Relaxed surfaces of Ba4BiSbO (I4mm)

Miller indices refer to the conventional cell with roughly a = 5.3 Å, c = 19.0 Å. A slab's termination, or an adsorbate's site, needn't be the most stable one. Unless it was free, the lattice is the bulk crystal's, which may come from another functional.

A (110) slab (16 Ba, 4 Bi, 4 O and 4 Sb atoms), relaxed in r2SCAN+rVV10 with the first 12 atoms held:
28
Lattice="7.4065 0 0 -3.7033 9.3504 0 0 0 30.613" pbc="T T F"
Sb 0 0.54 13.455
O 3.703 2.662 13.455
Bi 0 5.658 13.455
Ba 3.703 6.469 13.455
Ba 0 9.345 13.455
Ba 1.852 3.034 15.307
Ba 5.555 3.034 15.307
Sb 3.703 0.54 17.158
O 0 2.662 17.158
Bi 3.703 5.658 17.158
Ba 0 6.469 17.158
Ba 3.703 9.345 17.158
Ba 1.985 2.932 8.123
O 0.266 2.563 9.729
Sb 3.61 0.452 9.803
Bi 3.545 5.663 9.79
Ba 3.646 9.315 9.932
Ba -0.105 6.463 9.98
Ba 5.531 2.999 11.252
Ba 1.85 3.057 11.749
Ba 5.553 3.057 18.864
Ba 1.828 2.999 19.361
Ba 3.599 6.463 20.633
Ba -0.057 9.315 20.681
Sb -0.093 0.452 20.81
Bi -0.158 5.663 20.823
O 3.969 2.563 20.885
Ba 5.689 2.932 22.49

A (110) slab (24 Ba, 6 Bi, 6 O and 6 Sb atoms), relaxed in r2SCAN+rVV10 with the first 12 atoms held:
42
Lattice="7.4065 0 0 -3.7033 9.3504 0 0 0 38.0195" pbc="T T F"
Sb 3.703 0.54 17.158
O 0 2.662 17.158
Bi 3.703 5.658 17.158
Ba 0 6.469 17.158
Ba 3.703 9.345 17.158
Ba 1.852 3.034 19.01
Ba 5.555 3.034 19.01
Sb 0 0.54 20.861
O 3.703 2.662 20.861
Bi 0 5.658 20.861
Ba 3.703 6.469 20.861
Ba 0 9.345 20.861
Ba 1.994 2.938 8.13
O 0.283 2.566 9.741
Sb 3.621 0.457 9.805
Bi 3.54 5.666 9.803
Ba -0.09 6.475 10.015
Ba 3.669 9.305 9.954
Ba 5.539 3.005 11.208
Ba 1.855 3.057 11.773
O 3.758 2.669 13.441
Ba 3.743 0.028 13.478
Sb -0.009 0.527 13.462
Bi -0.035 5.665 13.488
Ba 3.708 6.434 13.5
Ba 5.572 3.048 15.211
Ba 1.859 3.018 15.36
Ba 5.562 3.018 22.659
Ba 1.869 3.048 22.808
Ba 0.04 0.028 24.541
Bi 3.668 5.665 24.532
Ba 0.005 6.434 24.52
Sb 3.694 0.527 24.558
O 0.054 2.669 24.578
Ba 5.558 3.057 26.247
Ba 1.836 3.005 26.811
Ba 3.614 6.475 28.005
Ba -0.034 9.305 28.066
Sb -0.083 0.457 28.215
Bi -0.163 5.666 28.216
O 3.986 2.566 28.278
Ba 5.697 2.938 29.89
